Relaxed surfaces of Li2NiSiO4 (Pmn21)

Miller indices refer to the conventional cell with roughly a = 6.3 Å, b = 5.3 Å, c = 4.8 Å. A slab's termination, or an adsorbate's site, needn't be the most stable one. Unless it was free, the lattice is the bulk crystal's, which may come from another functional.

A (010) slab (16 Li, 8 Ni, 32 O and 8 Si atoms), relaxed in r2SCAN:
64
Lattice="7.9124 0 0 -2.0685 7.6372 0 0 0 22.7757" pbc="T T F"
O 2.597 0.447 7.148
O -0.247 2.623 7.148
O 5.519 4.266 7.148
O 2.675 6.442 7.148
Li 6.658 1.038 7.191
Li 4.252 2.879 7.191
Li 1.668 4.857 7.191
Li -0.739 6.698 7.191
Ni 1.434 1.874 7.766
Ni 4.356 5.692 7.766
Si 3.979 0.029 7.897
O 4.977 1.334 7.921
Si -1.012 3.848 7.897
O -0.013 5.153 7.922
O 2.646 3.459 8.051
O 5.568 7.277 8.051
O 6.592 3.445 9.469
O 1.602 7.264 9.469
Si 0.033 0.043 9.623
O 1.026 1.341 9.63
Si 2.955 3.862 9.623
O 3.948 5.159 9.63
Ni 5.396 1.881 9.766
Ni 0.405 5.7 9.766
O 6.565 0.444 10.4
O 3.703 2.634 10.4
O 1.575 4.263 10.4
O -1.288 6.453 10.4
Li 2.702 0.948 10.479
Li 0.208 2.855 10.479
Li 5.624 4.766 10.479
Li 3.13 6.674 10.479
Li 6.658 0.948 12.297
Li 4.164 2.855 12.296
Li 1.667 4.766 12.297
Li -0.826 6.674 12.296
O 2.609 0.444 12.375
O -0.253 2.634 12.376
O 5.531 4.263 12.375
O 2.669 6.453 12.376
Ni 1.439 1.881 13.009
Ni 4.361 5.7 13.009
O 4.982 1.341 13.146
O -0.009 5.159 13.146
Si 3.989 0.043 13.152
Si -1.001 3.862 13.152
O 2.636 3.445 13.307
O 5.558 7.264 13.307
O 6.603 3.459 14.725
O 1.612 7.277 14.725
Si 0.023 0.029 14.879
O 1.021 1.334 14.854
Si 2.944 3.848 14.879
O 3.943 5.153 14.854
Ni 5.39 1.874 15.009
Ni 0.4 5.692 15.009
O 6.553 0.447 15.627
Li 2.702 1.038 15.585
O 3.709 2.623 15.627
Li 0.296 2.879 15.585
O 1.562 4.266 15.627
Li 5.624 4.857 15.585
O -1.281 6.442 15.627
Li 3.218 6.698 15.585

A (120) slab (40 Li, 20 Ni, 80 O and 20 Si atoms), relaxed in r2SCAN:
160
Lattice="9.6165 0 0 -4.8082 13.626 0 0 0 26.9529" pbc="T T F"
Li -0.057 8.9 7.153
Li 4.751 8.9 7.153
O -1.924 9.127 7.172
O 2.884 9.127 7.172
Ni -2.457 7.347 7.342
Ni 2.351 7.347 7.342
O 0.491 7.1 7.394
O 5.3 7.1 7.394
O -1.933 11.605 8.246
O 2.876 11.605 8.246
Si -2.448 10.079 8.41
O 0.721 10.051 8.406
Si 2.36 10.079 8.41
O 5.529 10.051 8.406
Li -0.062 11.741 8.353
Li 4.746 11.741 8.353
O -1.669 6.387 8.752
Si -0.01 6.406 8.813
O 3.139 6.387 8.752
Si 4.798 6.406 8.813
Li 2.352 4.663 9.086
Li 7.16 4.663 9.087
O 0.536 4.937 9.076
O 5.344 4.937 9.076
Ni -2.364 13.014 9.524
Ni 2.444 13.014 9.524
Li -0.061 1.132 9.634
Li 4.748 1.132 9.634
O 2.869 1.269 9.664
O 7.678 1.269 9.664
O -1.944 9.425 9.834
O 2.864 9.425 9.834
O -4.36 12.906 9.777
O 0.448 12.906 9.777
O 0.42 7.43 10.035
O 5.228 7.43 10.035
Ni 0.032 9.324 10.12
Ni 4.84 9.324 10.12
Li -2.398 7.563 10.215
Li 2.41 7.563 10.215
Li 0.02 3.985 10.617
Li 4.828 3.985 10.618
O 2.872 3.741 10.683
O 7.68 3.741 10.683
O 0.724 2.206 10.922
Si 2.36 2.204 10.894
O 5.532 2.206 10.923
Si 7.168 2.204 10.895
O -1.69 12.28 11.232
Si -0.055 12.289 11.227
O 3.118 12.28 11.232
Si 4.753 12.289 11.227
Li -2.396 10.497 11.394
Li 2.412 10.497 11.393
O 0.464 10.749 11.4
O 5.273 10.749 11.4
Li 0 6.875 11.872
Li 4.809 6.875 11.871
Ni 2.429 5.135 11.987
Ni 7.238 5.135 11.988
O -1.956 7.058 12.028
O 2.852 7.058 12.028
O 2.878 1.614 12.34
O 7.687 1.614 12.341
O 0.461 5.03 12.253
O 5.27 5.031 12.253
O -4.346 13.214 12.469
O 0.463 13.214 12.469
Ni 0.038 1.507 12.616
Ni 4.846 1.507 12.616
Li -2.394 13.391 12.644
Li 2.415 13.391 12.644
O -1.947 9.547 13.032
O 2.861 9.547 13.031
Li 0.006 9.788 13.062
Li 4.814 9.788 13.062
Si -2.462 8.009 13.262
O 0.709 8.013 13.258
Si 2.347 8.009 13.262
O 5.518 8.013 13.257
Si -0.057 4.446 13.691
O 3.114 4.442 13.695
Si 4.751 4.446 13.691
O 7.922 4.442 13.695
Li 2.411 2.667 13.891
Li 7.218 2.667 13.892
O 0.458 2.908 13.922
O 5.266 2.908 13.922
Ni -2.366 10.948 14.337
Ni 2.442 10.948 14.337
Li 0.011 12.691 14.309
Li 4.819 12.69 14.309
O -1.941 12.867 14.483
O 2.867 12.867 14.484
O 0.474 10.841 14.612
O 5.283 10.841 14.612
O -1.943 7.424 14.7
O 2.866 7.424 14.7
O 0.448 5.397 14.925
O 5.256 5.397 14.925
Ni 0.025 7.32 14.965
Ni 4.834 7.32 14.965
Li 2.405 5.58 15.081
Li 7.212 5.579 15.081
O 2.868 1.707 15.553
O 7.677 1.706 15.554
Li 0.007 1.957 15.559
Li 4.817 1.959 15.56
O 0.714 0.175 15.721
Si 2.349 0.166 15.726
O 5.522 0.175 15.721
Si 7.157 0.166 15.726
O -1.68 10.249 16.031
O 3.128 10.249 16.03
Si -0.045 10.251 16.059
Si 4.764 10.251 16.058
Li -2.384 8.47 16.336
Li 2.423 8.47 16.335
O 0.468 8.714 16.27
O 5.276 8.714 16.271
Li 0.005 4.893 16.738
Li 4.815 4.891 16.737
Ni 2.432 3.131 16.831
Ni 7.248 3.13 16.835
O 2.822 5.024 16.917
O 7.633 5.025 16.918
O 0.456 3.03 17.119
O 5.272 3.03 17.119
O -1.956 13.175 17.176
O 2.852 13.175 17.176
O 0.465 11.186 17.289
O 5.273 11.186 17.289
Li -2.465 11.323 17.319
Li 2.344 11.322 17.319
Ni 0.04 13.067 17.429
Ni 4.848 13.067 17.429
O -1.867 7.518 17.878
O 2.939 7.518 17.876
Li -0.052 7.792 17.867
Li 4.755 7.792 17.866
Si 2.394 6.048 18.14
Si 7.202 6.049 18.14
O 0.735 6.067 18.203
O 5.544 6.069 18.199
Si -0.044 2.375 18.544
O 3.125 2.406 18.544
Si 4.764 2.376 18.542
Li 2.344 0.715 18.599
Li 7.149 0.713 18.6
O 7.933 2.403 18.551
O 0.473 0.85 18.707
O 5.279 0.85 18.707
Ni -0.055 5.106 19.611
Ni 4.757 5.109 19.61
O 2.898 5.355 19.558
O 7.702 5.354 19.559
O 0.481 3.328 19.781
O 5.287 3.328 19.782
Li 2.349 3.556 19.799
Li 7.154 3.555 19.801
